Relaxed crystal structures

Bi2Te3 (C2/m), relaxed in optB86b-vdW:
{"group": "C2/m", "cell": {"a": 15.725, "b": 4.341, "c": 9.952, "beta": 94.08}, "sites": [["Bi", "4i", 0.0228, 0, 0.2911], ["Bi", "4i", 0.2292, 0, 0.7013], ["Te", "4i", 0.1737, 0, 0.1262], ["Te", "4i", 0.3646, 0, 0.5046], ["Te", "4i", 0.428, 0, 0.1322]]}

In2Te3 (R-3m), relaxed in optB86b-vdW:
{"group": "R-3m", "cell": {"a": 4.313, "c": 28.536}, "sites": [["In", "6c", 0, 0, 0.4009], ["Te", "3a", 0, 0, 0], ["Te", "6c", 0, 0, 0.2123]]}

In2Te3 (P-3m1), relaxed in optB86b-vdW:
{"group": "P-3m1", "cell": {"a": 4.37, "c": 20.819}, "sites": [["Te", "2d", "1/3", "2/3", 0.0784], ["In", "2d", "2/3", "1/3", 0.1443], ["Te", "2d", "2/3", "1/3", 0.2767], ["In", "2c", 0, 0, 0.362], ["Te", "2d", "1/3", "2/3", 0.4338]]}

Sc2Te3 (C2/m), relaxed in optB86b-vdW:
{"group": "C2/m", "cell": {"a": 21.629, "b": 4.1, "c": 7.099, "beta": 110.68}, "sites": [["Sc", "2a", 0, 0, 0], ["Sc", "4i", 0.1749, 0, 0.8392], ["Sc", "2d", 0, 0.5, 0.5], ["Te", "4i", 0.5857, 0, 0.9288], ["Te", "4i", 0.7487, 0, 0.7413], ["Te", "4i", 0.9165, 0, 0.5831]]}

Sc2Te3 (C2/m), relaxed in optB86b-vdW:
{"group": "C2/m", "cell": {"a": 12.776, "b": 5.859, "c": 8.125, "beta": 106.83}, "sites": [["Sc", "2a", 0, 0, 0], ["Sc", "2c", 0, 0, 0.5], ["Sc", "4i", 0.3332, 0, 0.1771], ["Te", "2b", 0, 0.5, 0], ["Te", "2d", 0, 0.5, 0.5], ["Te", "4i", 0.1641, 0, 0.329], ["Te", "4i", 0.1736, 0, 0.8287]]}

Y2Te3 (P-4m2), relaxed in optB86b-vdW:
{"group": "P-4m2", "cell": {"a": 4.208, "c": 8.756}, "sites": [["Y", "2g", 0, 0.5, 0.259], ["Te", "2g", 0, 0.5, 0.6297], ["Te", "1a", 0, 0, 0]]}

Y2Te3 (Cmcm), relaxed in optB86b-vdW:
{"group": "Cmcm", "cell": {"a": 4.199, "b": 14.068, "c": 10.699}, "sites": [["Y", "4a", 0, 0, 0], ["Y", "4c", 0, 0.2471, 0.25], ["Te", "4c", 0, 0.9045, 0.25], ["Te", "8f", 0, 0.6487, 0.4323]]}

Y2Te3 (P42/mmc), relaxed in optB86b-vdW:
{"group": "P4_2/mmc", "cell": {"a": 4.173, "c": 17.627}, "sites": [["Y", "4i", 0, 0.5, 0.1291], ["Te", "4i", 0, 0.5, 0.313], ["Te", "2a", 0, 0, 0]]}

Sc2Te3 (C2/m), relaxed in optB86b-vdW:
{"group": "C2/m", "cell": {"a": 14.248, "b": 8.205, "c": 10.011, "beta": 89.65}, "sites": [["Sc", "4i", 0.2472, 0, 0.0071], ["Sc", "8j", 0.1642, 0.245, 0.3231], ["Sc", "4i", 0.4183, 0, 0.3353], ["Te", "4i", 0.0798, 0, 0.1648], ["Te", "4i", 0.5822, 0, 0.1615], ["Te", "8j", 0.3359, 0.2525, 0.1669], ["Te", "4h", 0, 0.2463, 0.5], ["Te", "4i", 0.2482, 0, 0.5043]]}

Sc2Te3 (P2/m), relaxed in rev-vdW-DF2:
{"group": "P2/m", "cell": {"a": 7.071, "b": 12.308, "c": 7.112, "beta": 108.59}, "sites": [["Sc", "2i", 0, 0.3269, 0], ["Sc", "1g", 0.5, 0, 0.5], ["Sc", "2l", 0.5, 0.3272, 0.5], ["Sc", "1f", 0, 0.5, 0.5], ["Sc", "2k", 0, 0.1591, 0.5], ["Te", "2n", 0.2555, 0.5, 0.2437], ["Te", "4o", 0.2539, 0.1658, 0.2419], ["Te", "2m", 0.2532, 0, 0.7502], ["Te", "4o", 0.2511, 0.3335, 0.7518]]}

Sc2Te3 (C2/m), relaxed in optB86b-vdW:
{"group": "C2/m", "cell": {"a": 14.273, "b": 8.2, "c": 12.321, "beta": 125.72}, "sites": [["Sc", "4i", 0.5, 0, 0.165], ["Sc", "2c", 0, 0, 0.5], ["Sc", "2d", 0, 0.5, 0.5], ["Sc", "8j", 0.2526, 0.2426, 0.1774], ["Te", "4g", 0, 0.247, 0], ["Te", "8j", 0.0021, 0.2462, 0.3328], ["Te", "4i", 0.2472, 0, -0.0035], ["Te", "4i", 0.249, 0, 0.3369], ["Te", "4i", 0.249, 0, 0.6614]]}

Y2Te3 (P2/m), relaxed in rev-vdW-DF2:
{"group": "P2/m", "cell": {"a": 8.731, "b": 4.322, "c": 18.68, "beta": 104.39}, "sites": [["Y", "1a", 0, 0, 0], ["Y", "2n", 0.3469, 0.5, 0.1679], ["Y", "2n", 0.8437, 0.5, 0.1737], ["Y", "2m", 0.6928, 0, 0.3427], ["Y", "1h", 0.5, 0.5, 0.5], ["Te", "2n", 0.2496, 0.5, -0.0015], ["Te", "2m", 0.0959, 0, 0.1716], ["Te", "2m", 0.5893, 0, 0.1611], ["Te", "2n", 0.4275, 0.5, 0.3299], ["Te", "2n", 0.9331, 0.5, 0.3345], ["Te", "2m", 0.2489, 0, 0.4935]]}

Y2Te3 (C2/m), relaxed in rev-vdW-DF2:
{"group": "C2/m", "cell": {"a": 18.635, "b": 4.332, "c": 8.756, "beta": 102.94}, "sites": [["Y", "2a", 0, 0, 0], ["Y", "2c", 0, 0, 0.5], ["Y", "4i", 0.669, 0, 0.8177], ["Te", "4i", 0.5058, 0, 0.2507], ["Te", "4i", 0.1643, 0, 0.0739], ["Te", "4i", 0.1647, 0, 0.5759]]}

Y2Te3 (P2/m), relaxed in rev-vdW-DF2:
{"group": "P2/m", "cell": {"a": 14.349, "b": 4.344, "c": 12.096, "beta": 114.46}, "sites": [["Y", "2m", 0.3166, 0, 0.1588], ["Y", "2m", 0.6639, 0, 0.3269], ["Y", "1c", 0, 0, 0.5], ["Y", "1h", 0.5, 0.5, 0.5], ["Y", "2n", 0.8442, 0.5, 0.164], ["Te", "2n", 0.1633, 0.5, 0.0898], ["Te", "2n", 0.4975, 0.5, 0.2416], ["Te", "2n", 0.8304, 0.5, 0.4208], ["Te", "2m", 0.6683, 0, 0.0837], ["Te", "2m", 0.0039, 0, 0.2556], ["Te", "2m", 0.3335, 0, 0.4205]]}
